Tetragonal V5S2 from first principles

This crystal was built from Nb5Se2 (I4/mmm; itself a constructed crystal) by replacing Nb by V, then replacing Se by S.

How was it computed?
r2SCAN+D3(BJ): meta-GGA DFT (our DFT code), gave the structure
HSE06+D3(BJ): hybrid DFT (our DFT code), relaxed for itself
rVV10: plane-wave DFT (our DFT code), relaxed for itself

Computing times, on virtual CPUs of a shared AMD EPYC server
Method | k-points | One run
r2SCAN+D3(BJ) (our DFT code) | 11×11×11 | 56 s on 1 CPU
r2SCAN+D3(BJ) (VASP) | 11×11×11 | not given
rVV10 (our DFT code) | 11×11×11 | 44 s on 1 CPU
r2SCAN+SOC (our DFT code) | 11×11×11 | 1.7 min on 2 CPUs
HSE06+D3(BJ) (our DFT code) | 9×9×9 | 52 s on 8 CPUs
RPA@r2SCAN (VASP) | n/a | not given
PBEsol+DMFT (w2dynamics) | 12×12×12 | not given
One run is the wall time to compute the 7-atom cell from scratch, at fixed geometry with those k-points, plus any analysis of its bands, orbitals and charges, which differs between methods. The RPA's time for a cell covers about twenty starts of its program, on the primitive cell and several k-meshes, which count as one run. DMFT's k-points and times are for primitive cells, which can have fewer atoms, and one run covers its bands and all the iterations of its loop.

The formation energy's elemental references include the S8 molecule. HSE06+D3(BJ) (our DFT code): In tests on layered crystals, this functional made a layer's own lattice about 1% too small, and put the layers about 3% too close. HSE06+D3(BJ) tends to make a metal's bands too wide and its moments too large, so a GGA is often nearer to measurement. The density of states is a broadened average over interpolated bands, and can be 20% or more from the value at the Fermi level itself.

Where are the atoms?
The crystal is tetragonal (I4/mmm). Its primitive cell in extended XYZ format, in Å:
7
Lattice="0 0 3.0452 -3.0452 0 0 1.5226 -10.3727 1.5226" pbc="T T T"
S -1.523 -3.911 1.523
S 0 -6.461 3.045
V 0 0 0
V -1.523 -7.409 1.523
V 0 -2.964 3.045
V -1.523 -1.427 1.523
V 0 -8.945 3.045

What does the calculation predict?
Property | Method and value
Formation energy (eV/atom) | r2SCAN+D3(BJ) gives −0.661, HSE06+D3(BJ) gives −0.716, rVV10 gives −0.561
Volume per atom (Å³) | r2SCAN+D3(BJ) gives 13.74, HSE06+D3(BJ) gives 12.60, rVV10 gives 14.60
Bulk modulus (GPa) | rVV10 gives 86
Density of states at E_F (states/eV per atom) | r2SCAN+D3(BJ) gives 0.73, HSE06+D3(BJ) gives 0.44, rVV10 gives 0.90

It has no band gap in r2SCAN+D3(BJ), and the states at the Fermi level are mainly V d. It has none in HSE06+D3(BJ) either. Dynamical mean-field theory (PBEsol+DMFT in w2dynamics; U = 4.9 eV and J = 0.64 eV on V d; a static U of 3 eV on S p) describes the paramagnet at 600 K. Such results depend on U and J, and some true Mott insulators stay metals. The paramagnet is a Fermi liquid. It has a mass enhancement of 1.3 and no large unscreened d moment.

What is known of its stability?
At 0 K, rVV10 finds no imaginary vibration at the zone centre, though HSE06+D3(BJ) finds it unstable against strain. The RPA's numerical error is about 5 meV per atom in a crystal with a clear gap and 15 in one without, or at times three times that, so it doesn't resolve smaller differences. In RPA@r2SCAN (VASP), at the r2SCAN+D3(BJ) geometry, this crystal's formation energy from the elements is −0.621 eV/atom.